Relaxed point defects in Ag2O (Fd-3m)

Each is one defect in a periodic cell, named by the atoms that it adds and removes. Nearby atoms may have rearranged, and its site needn't be the most stable one. Unless it was free, the lattice is the bulk crystal's, which may come from another functional.

One Ag vacancy (Ag31O16, charge -1), relaxed in r2SCAN:
47
Lattice="9.4633 -9.4633 0 9.4633 0 9.4633 0 -9.4633 9.4633" pbc="T T T"
Ag 4.731 -4.733 0.009
Ag 7.105 -4.73 2.377
O 3.539 -1.159 3.538
O 8.285 -5.914 3.55
Ag 11.832 -11.809 4.725
Ag 4.735 -9.465 4.73
Ag 7.103 -7.089 4.73
O 10.652 -13.008 5.907
O 5.912 -8.276 5.912
Ag 9.468 -11.828 7.091
Ag 7.095 -9.461 7.094
Ag 4.727 -7.09 7.099
Ag 14.2 -7.108 7.096
Ag 2.371 -4.734 7.097
Ag 11.827 -4.737 7.094
Ag 9.374 -2.391 7.07
Ag 7.085 -0.103 7.07
O 8.279 -10.649 8.28
O 3.546 -5.915 8.28
O 13.017 -5.918 8.283
O 8.298 -1.179 8.27
Ag 7.088 -2.379 9.352
Ag 7.093 -11.832 9.469
Ag 9.462 -9.465 9.466
Ag 11.833 -7.1 9.464
Ag 4.733 -4.726 9.45
Ag 11.84 -16.536 9.554
O 10.626 -17.741 10.626
O 15.383 -13.004 10.625
O 5.911 -13.01 10.657
O 10.646 -8.282 10.651
Ag 11.837 -18.815 11.834
Ag 9.551 -16.536 11.839
Ag 4.727 -11.809 11.835
Ag 14.201 -11.835 11.814
Ag 11.832 -9.47 11.834
Ag 9.458 -7.096 11.834
Ag 7.09 -4.727 11.811
O 13.019 -10.655 13.012
O 8.272 -5.909 13.009
Ag 14.191 -18.915 14.19
Ag 16.553 -16.565 14.195
Ag 9.471 -14.2 14.194
Ag 18.925 -14.187 14.187
Ag 11.833 -11.844 14.196
O 15.381 -17.748 15.381
O 10.653 -13.02 15.377

One interstitial O atom (Ag32O17, charge -2), loosely relaxed in r2SCAN:
49
Lattice="9.4633 -9.4633 0 9.4633 0 9.4633 0 -9.4633 9.4633" pbc="T T T"
Ag 9.407 -7.259 2.163
Ag 2.371 -0.109 2.356
O 8.189 -6.014 3.247
O 3.604 -1.146 3.647
Ag 2.34 -2.387 4.709
Ag 7.285 -7.05 4.807
Ag 5.213 -9.248 5.17
O 10.538 -13.083 5.765
O 6.438 -8.047 6.402
Ag 9.351 -2.509 6.885
Ag 2.24 -4.78 7.017
Ag 14.114 -7.026 7.091
Ag 7.063 -0.086 7.099
Ag 9.584 -11.917 7.192
Ag 4.89 -7.027 7.293
Ag 7.512 -9.457 7.461
O 3.395 -5.95 8.246
O 12.8 -5.859 8.157
O 8.168 -1.434 8.194
O 8.677 -10.739 8.6
Ag 14.025 -4.69 9.336
Ag 16.346 -11.938 9.433
Ag 2.272 -7.23 9.393
Ag 9.385 -0.244 9.358
Ag 14.007 -14.188 9.468
Ag 7.233 -11.858 9.534
Ag 11.929 -7.044 9.619
Ag 10.03 -9.8 9.994
O 10.61 -17.998 10.53
O 5.771 -12.962 10.509
O 15.103 -12.942 10.711
O 11.121 -8.226 11.061
Ag 13.241 -11.979 11.18
O 11.325 -11.233 11.361
Ag 6.989 -14.211 11.622
Ag 16.357 -14.193 11.742
Ag 4.693 -11.79 11.81
Ag 9.654 -7.099 11.9
Ag 12.375 -9.327 12.378
O 8.169 -5.964 12.798
Ag 11.068 -12.011 13.241
O 13.591 -10.463 13.526
Ag 9.36 -14.255 13.919
Ag 9.354 -4.797 14.02
Ag 7.076 -7.08 14.133
Ag 14.245 -18.859 14.286
O 10.558 -13.006 15.062
O 15.428 -17.653 15.471
Ag 11.666 -14.166 16.339

One interstitial O atom (Ag32O17, charge -1, atomic moments summing to 0.9 μB), relaxed in r2SCAN:
49
Lattice="9.4633 -9.4633 0 9.4633 0 9.4633 0 -9.4633 9.4633" pbc="T T T"
Ag 9.408 -7.259 2.177
Ag 2.368 -0.11 2.351
O 8.186 -6.023 3.267
O 3.596 -1.165 3.625
Ag 2.342 -2.388 4.712
Ag 7.28 -7.067 4.812
Ag 5.148 -9.222 5.109
O 10.546 -13.068 5.788
O 6.402 -8.099 6.365
Ag 9.337 -2.504 6.882
Ag 2.248 -4.783 7.017
Ag 14.108 -7.032 7.087
Ag 7.05 -0.078 7.087
Ag 9.585 -11.905 7.202
Ag 4.887 -7.05 7.281
Ag 7.512 -9.447 7.461
O 3.403 -5.969 8.234
O 12.811 -5.857 8.165
O 8.168 -1.411 8.187
O 8.669 -10.726 8.607
Ag 14.015 -14.212 9.447
Ag 16.356 -11.942 9.414
Ag 2.278 -7.235 9.393
Ag 9.384 -0.228 9.358
Ag 7.236 -11.855 9.544
Ag 11.942 -7.042 9.621
Ag 9.995 -9.752 9.965
O 10.608 -17.988 10.537
O 5.79 -12.972 10.514
O 15.116 -12.973 10.681
O 11.101 -8.23 11.05
Ag 13.307 -11.99 11.22
O 11.432 -11.118 11.464
Ag 6.993 -14.22 11.637
Ag 16.375 -14.207 11.734
Ag 4.702 -11.802 11.804
Ag 9.65 -7.093 11.92
Ag 12.366 -9.305 12.332
O 8.178 -5.957 12.827
Ag 11.1 -12.015 13.294
O 13.521 -10.459 13.472
Ag 9.353 -14.269 13.933
Ag 9.361 -4.786 14.048
Ag 7.066 -7.082 14.14
Ag 14.226 -18.874 14.265
O 10.544 -13.025 15.071
O 15.399 -17.665 15.451
Ag 11.667 -14.182 16.342
Ag 14.041 -14.156 18.804

One interstitial Ag atom (Ag33O16, charge +1), relaxed in r2SCAN:
49
Lattice="9.4633 -9.4633 0 9.4633 0 9.4633 0 -9.4633 9.4633" pbc="T T T"
Ag 4.689 -2.357 2.365
Ag 2.373 -0.057 2.379
O 8.369 -5.809 3.361
O 3.623 -1.123 3.617
Ag 2.375 -2.37 4.676
Ag 7.283 -6.881 4.77
Ag 5.026 -9.158 5.02
O 10.59 -13.088 5.729
O 6.209 -7.934 6.194
Ag 9.469 -11.955 7.024
Ag 11.7 -14.186 7.062
Ag 14.138 -7.089 7.098
Ag 7.102 -0.04 7.084
Ag 7.264 -9.376 7.239
Ag 4.784 -6.894 7.276
O 12.813 -5.993 8.236
O 8.213 -1.367 8.204
O 8.325 -10.808 8.29
O 3.365 -5.845 8.364
Ag 7.053 -11.938 9.446
Ag 16.417 -11.875 9.446
Ag 14.03 -4.798 9.397
Ag 9.394 -0.166 9.397
Ag 11.698 -16.599 9.496
Ag 9.564 -9.776 9.546
Ag 11.773 -7.274 9.462
Ag 13.863 -14.064 9.611
O 10.581 -17.924 10.6
O 5.749 -13.058 10.57
O 15.166 -12.932 10.712
O 10.723 -8.551 10.709
Ag 11.418 -12.419 11.575
Ag 9.489 -16.58 11.7
Ag 7.075 -14.154 11.685
Ag 16.415 -14.207 11.761
Ag 9.465 -7.283 11.755
Ag 14.143 -11.713 11.974
Ag 11.949 -9.591 11.957
O 8.24 -5.983 12.768
O 13.304 -10.381 13.309
Ag 9.643 -14.023 13.82
Ag 9.409 -4.808 13.997
Ag 7.117 -7.083 14.104
Ag 11.993 -11.691 14.202
Ag 14.269 -18.851 14.256
O 10.731 -12.942 15.181
O 15.459 -17.644 15.431
Ag 11.787 -14.214 16.428
Ag 9.458 -11.874 16.414

Ag in place of one O atom (Ag33O15, charge +1), loosely relaxed in r2SCAN:
48
Lattice="9.4633 -9.4633 0 9.4633 0 9.4633 0 -9.4633 9.4633" pbc="T T T"
Ag 11.323 -9.531 2.138
Ag 9.398 -7.612 2.141
Ag 8.548 -10.402 2.224
Ag 7.136 -4.867 2.309
Ag 4.602 -2.327 2.31
O 8.387 -6.184 3.327
O 3.29 -1.072 3.328
Ag 11.799 -11.775 4.689
Ag 7.145 -7.131 4.691
Ag 9.621 -14.083 4.836
Ag 4.832 -9.309 4.838
O 10.893 -13.021 6.085
O 5.899 -8.04 6.086
Ag 9.575 -11.827 7.164
Ag 7.098 -9.356 7.165
Ag 11.893 -14.275 7.418
Ag 4.65 -7.033 7.418
O 8.461 -1.002 8.1
O 13.046 -5.883 8.216
O 8.287 -10.641 8.273
O 3.421 -6.042 8.794
Ag 0.182 -9.288 9.425
Ag 11.861 -7.064 9.449
Ag 7.337 -2.125 9.41
Ag 4.753 -14.173 9.467
Ag 7.101 -11.827 9.496
Ag 9.484 -9.442 9.48
Ag 14.246 -14.14 9.623
Ag 11.554 -16.837 9.824
O 15.588 -12.796 10.548
O 5.92 -13.009 10.735
O 10.678 -8.243 10.688
Ag 16.776 -13.909 11.837
Ag 14.468 -11.616 11.84
Ag 11.941 -9.394 11.866
Ag 9.532 -6.976 11.865
O 13.191 -10.555 13.064
O 8.375 -5.72 13.061
Ag 9.493 -14.356 13.999
Ag 4.581 -9.427 13.998
Ag 11.912 -11.817 14.123
Ag 7.117 -7.002 14.119
O 15.326 -17.75 15.174
O 10.63 -13.074 15.178
Ag 14.191 -16.546 16.436
Ag 11.841 -14.203 16.437
Ag 9.541 -11.789 16.376
Ag 7.142 -9.381 16.375

Ag in place of one O atom (Ag33O15, charge -1), relaxed in r2SCAN:
48
Lattice="9.4633 -9.4633 0 9.4633 0 9.4633 0 -9.4633 9.4633" pbc="T T T"
Ag 9.498 -9.41 0.219
Ag 11.327 -9.481 2.207
Ag 9.44 -7.566 2.195
Ag 8.528 -10.302 2.746
O 8.439 -6.025 3.335
O 3.407 -1.018 3.343
Ag 7.211 -7.088 4.624
Ag 2.383 -2.268 4.641
Ag 4.835 -9.327 4.748
Ag 0.148 -4.648 4.766
O 10.881 -12.999 5.97
O 5.95 -8.063 5.955
Ag 7.126 -9.365 7.046
Ag 9.578 -11.819 7.056
Ag 11.879 -14.299 7.272
Ag 4.654 -7.07 7.265
O 8.437 -1.025 8.146
O 8.299 -10.641 8.185
O 13.057 -5.867 8.262
O 3.345 -6.148 8.588
Ag 7.125 -11.799 9.432
Ag 9.477 -9.456 9.409
Ag 11.856 -7.07 9.443
Ag 14.12 -14.293 9.538
Ag 4.774 -14.14 9.472
Ag 11.485 -16.911 9.766
Ag 16.914 -11.459 9.945
O 15.415 -12.992 10.505
O 10.656 -8.27 10.627
O 5.951 -12.952 10.689
Ag 7.179 -14.232 11.762
Ag 16.641 -14.065 11.788
Ag 14.346 -11.754 11.781
Ag 4.67 -11.731 11.767
Ag 11.898 -9.416 11.828
Ag 9.513 -7.033 11.835
O 13.145 -10.559 13.013
O 8.373 -5.792 13.029
Ag 9.531 -14.252 14.042
Ag 4.656 -9.394 14.045
Ag 11.906 -11.781 14.136
Ag 7.141 -7.028 14.143
O 15.36 -17.721 15.254
O 10.675 -13.019 15.253
Ag 9.555 -11.719 16.425
Ag 7.203 -9.373 16.426
Ag 14.214 -16.526 16.49
Ag 11.864 -14.168 16.491
